Relaxed structures: Hf2NiGeSi

In Hf2NiGeSi, a fraction x of the Hf atoms was replaced by Zr. Every composition used one cell of 10 atoms with 4 of these sites, and the atoms and the lattice relaxed.

Hf2NiGeSi (C2/m), relaxed in PBEsol (VASP):
{"group": "C2/m", "cell": {"a": 9.67, "b": 3.861, "c": 9.455, "beta": 117.8}, "sites": [["Ge", "4i", 0.026, 0.5, 0.3798], ["Hf", "4i", 0.0013, 0, 0.1711], ["Hf", "4i", 0.1879, 0, 0.6069], ["Ni", "4i", 0.2215, 0.5, 0.8539], ["Si", "4i", 0.1459, 0.5, 0.0633]]}

Hf3ZrNi2Ge2Si2 (Cm), relaxed in PBEsol (VASP):
{"group": "Cm", "cell": {"a": 9.703, "b": 3.867, "c": 9.482, "beta": 117.86}, "sites": [["Ge", "2a", 0.0265, 0.5, 0.3798], ["Ge", "2a", 0.4742, 0, 0.6188], ["Hf", "2a", 0.0012, 0, 0.1715], ["Hf", "2a", 0.188, 0, 0.6067], ["Hf", "2a", 0.3122, 0.5, 0.3924], ["Ni", "2a", 0.2213, 0.5, 0.8543], ["Ni", "2a", 0.2791, 0, 0.1472], ["Si", "2a", 0.146, 0.5, 0.064], ["Si", "2a", 0.3534, 0, 0.9373], ["Zr", "2a", 0.498, 0.5, 0.8281]]}

HfZrNiGeSi (Cm), relaxed in PBEsol (VASP):
{"group": "Cm", "cell": {"a": 9.75, "b": 3.872, "c": 9.497, "beta": 117.86}, "sites": [["Ge", "2a", 0.0241, 0.5, 0.3796], ["Ge", "2a", 0.4755, 0, 0.6205], ["Hf", "2a", 0.3111, 0.5, 0.3927], ["Hf", "2a", 0.4995, 0.5, 0.8292], ["Ni", "2a", 0.2212, 0.5, 0.8569], ["Ni", "2a", 0.278, 0, 0.1436], ["Si", "2a", 0.1456, 0.5, 0.0638], ["Si", "2a", 0.355, 0, 0.9356], ["Zr", "2a", 0.0015, 0, 0.1715], ["Zr", "2a", 0.1883, 0, 0.6065]]}

HfZr3Ni2Ge2Si2 (Cm), relaxed in PBEsol (VASP):
{"group": "Cm", "cell": {"a": 9.781, "b": 3.878, "c": 9.525, "beta": 117.92}, "sites": [["Ge", "2a", 0.0244, 0.5, 0.3809], ["Ge", "2a", 0.4752, 0, 0.6204], ["Hf", "2a", 0.1888, 0, 0.608], ["Ni", "2a", 0.2214, 0.5, 0.8551], ["Ni", "2a", 0.2789, 0, 0.1427], ["Si", "2a", 0.1459, 0.5, 0.0637], ["Si", "2a", 0.3542, 0, 0.9356], ["Zr", "2a", 0.0013, 0, 0.1717], ["Zr", "2a", 0.3116, 0.5, 0.3937], ["Zr", "2a", 0.4985, 0.5, 0.8282]]}
